Relaxed structures: Immm Na2PtO2(001) on Pnma YScO3(001)

3 cells of Na2PtO2(001) on 1 of YScO3(001), with [110] along [100]; the film is strained by +4.2% and +1.4% in the plane and −2.0% along its normal. The learned potential PET-MAD placed the film on the substrate, for up to three pairs of terminations. DFT then relaxed up to 6 Å on each side of the interface, with the rest of the substrate held and the rest of the film rigid, and the same atoms of each slab alone.

The interface (24 Na, 66 O, 12 Pt, 14 Sc and 14 Y atoms), relaxed in r2SCAN+rVV10:
130
Lattice="5.7148 0 0 0 7.8883 0 0 0 50.4" pbc="T T F"
O 2.092 0.181 7.217
O 2.09 3.762 7.213
O 0.326 5.915 7.482
Y 3.076 1.974 7.954
Sc 0.224 3.983 7.998
Y 2.609 5.918 7.985
Sc 0.224 7.848 8.003
O 5.346 1.972 8.249
O 4.062 4.486 9.07
O 4.067 7.343 9.072
O 1.082 4.363 9.76
O 1.086 7.458 9.76
O 2.532 1.971 10.028
Y 5.357 5.912 10.539
Sc 2.9 3.961 10.705
Sc 2.902 7.87 10.706
Y 0.382 1.973 10.816
O 3.196 5.916 11.407
O 4.611 0.572 11.745
O 4.612 3.376 11.745
O 1.756 0.532 12.377
O 1.756 3.413 12.377
O 0.326 5.916 12.701
Y 3.221 1.972 13.3
Sc 0 0 13.403
Sc 0 3.944 13.403
Y 2.494 5.916 13.505
O 5.389 1.972 14.105
O 3.959 4.476 14.428
O 3.959 7.357 14.428
O 1.102 4.476 15.086
O 1.102 7.357 15.086
O 2.531 1.972 15.409
Y 5.351 5.916 16.009
Sc 2.857 0 16.111
Sc 2.857 3.944 16.111
Y 0.364 1.972 16.214
O 3.183 5.916 16.813
O 4.613 0.532 17.136
O 4.613 3.413 17.136
O 1.756 0.532 17.794
O 1.756 3.413 17.794
O 0.326 5.916 18.117
Y 3.221 1.972 18.717
Sc 0 0 18.82
Sc 0 3.944 18.82
Y 2.494 5.916 18.922
O 5.389 1.972 19.522
O 3.959 4.476 19.845
O 3.959 7.357 19.845
O 1.071 4.445 20.517
O 1.126 7.302 20.471
O 2.513 1.98 20.826
Y 5.328 5.898 21.398
Sc 2.839 0.045 21.463
Sc 2.816 3.932 21.573
Y 0.346 2.102 21.668
O 3.168 5.941 22.137
O 4.685 0.476 22.398
O 4.577 3.507 22.558
O 1.637 3.362 23.181
O 1.825 0.434 23.276
O 0.313 5.905 23.664
Sc 5.618 0.026 24.058
Y 2.524 6.126 24.162
Y 3.181 1.957 24.31
Sc 5.435 4.007 24.346
O 5.467 1.992 24.734
O 3.463 4.327 24.993
O 3.944 7.566 25.054
Na 1.916 3.616 26.58
O 1.538 7.135 26.607
Na 5.326 0.815 26.683
O 3.333 1.966 26.66
O 5.598 4.435 26.652
Na 3.878 5.979 26.658
Pt 2.464 0.61 27.897
Pt 4.444 3.229 27.907
Pt 0.68 5.832 27.925
O 3.427 1.941 29.188
O 5.403 4.508 29.212
O 1.539 7.188 29.214
Na 5.338 0.591 29.618
Na 1.532 3.191 29.589
Na 3.437 5.826 29.609
Na 2.495 0.596 30.887
Na 4.404 3.222 30.895
Na 0.597 5.849 30.899
O 0.583 1.895 31.272
O 2.492 4.522 31.27
O 4.393 7.153 31.267
Pt 5.345 0.582 32.55
Pt 1.535 3.211 32.55
Pt 3.44 5.84 32.55
O 0.579 1.897 33.838
O 2.484 4.526 33.838
O 4.389 7.156 33.838
Na 2.485 0.582 34.166
Na 4.389 3.212 34.166
Na 0.58 5.841 34.166
Na 5.342 0.582 35.517
Na 1.532 3.211 35.517
Na 3.437 5.841 35.517
O 3.437 1.896 35.846
O 5.342 4.525 35.846
O 1.532 7.155 35.846
Pt 2.487 0.582 37.133
Pt 4.392 3.211 37.133
Pt 0.582 5.84 37.133
O 3.437 1.897 38.422
O 5.341 4.526 38.422
O 1.532 7.156 38.422
Na 5.343 0.583 38.787
Na 1.533 3.213 38.787
Na 3.438 5.842 38.787
Na 2.481 0.58 40.09
Na 4.386 3.21 40.09
Na 0.576 5.839 40.09
O 0.58 1.901 40.498
O 2.485 4.531 40.498
O 4.39 7.16 40.498
Pt 5.351 0.58 41.79
Pt 1.541 3.21 41.79
Pt 3.446 5.839 41.79
O 0.592 1.892 43.05
O 2.497 4.522 43.05
O 4.402 7.151 43.05
Na 2.488 0.567 43.209
Na 4.393 3.197 43.209
Na 0.583 5.826 43.209

The strained slab of Immm Na2PtO2(001) alone (24 Na, 24 O and 12 Pt atoms), relaxed in r2SCAN+rVV10:
60
Lattice="5.7148 0 0 0 7.8883 0 0 0 30.24" pbc="T T F"
Na 5.335 0.569 6.765
Na 1.526 3.2 6.766
Na 3.43 5.828 6.769
O 3.438 1.895 6.913
O 5.343 4.524 6.914
O 1.533 7.154 6.913
Pt 2.484 0.581 8.184
Pt 4.389 3.211 8.184
Pt 0.579 5.84 8.183
O 3.434 1.898 9.479
O 5.339 4.527 9.479
O 1.529 7.157 9.479
Na 5.337 0.583 9.873
Na 1.529 3.212 9.873
Na 3.434 5.843 9.874
Na 2.482 0.582 11.175
Na 4.388 3.214 11.172
Na 0.577 5.841 11.173
O 0.577 1.897 11.545
O 2.482 4.526 11.545
O 4.387 7.156 11.545
Pt 5.338 0.583 12.826
Pt 1.528 3.213 12.826
Pt 3.433 5.842 12.826
O 0.573 1.899 14.114
O 2.478 4.528 14.114
O 4.383 7.157 14.114
Na 2.478 0.584 14.443
Na 4.383 3.213 14.443
Na 0.573 5.843 14.443
Na 5.336 0.583 15.793
Na 1.526 3.213 15.793
Na 3.431 5.842 15.793
O 3.43 1.897 16.122
O 5.335 4.527 16.122
O 1.525 7.156 16.122
Pt 2.481 0.583 17.41
Pt 4.386 3.213 17.41
Pt 0.576 5.842 17.41
O 3.43 1.899 18.698
O 5.335 4.528 18.698
O 1.525 7.157 18.698
Na 5.337 0.585 19.063
Na 1.527 3.214 19.063
Na 3.432 5.844 19.063
Na 2.475 0.582 20.366
Na 4.38 3.211 20.366
Na 0.57 5.841 20.366
O 0.574 1.903 20.775
O 2.478 4.532 20.775
O 4.383 7.162 20.775
Pt 5.345 0.582 22.066
Pt 1.535 3.211 22.066
Pt 3.44 5.841 22.066
O 0.586 1.894 23.326
O 2.49 4.523 23.326
O 4.396 7.153 23.326
Na 2.482 0.569 23.485
Na 4.387 3.198 23.485
Na 0.577 5.827 23.485
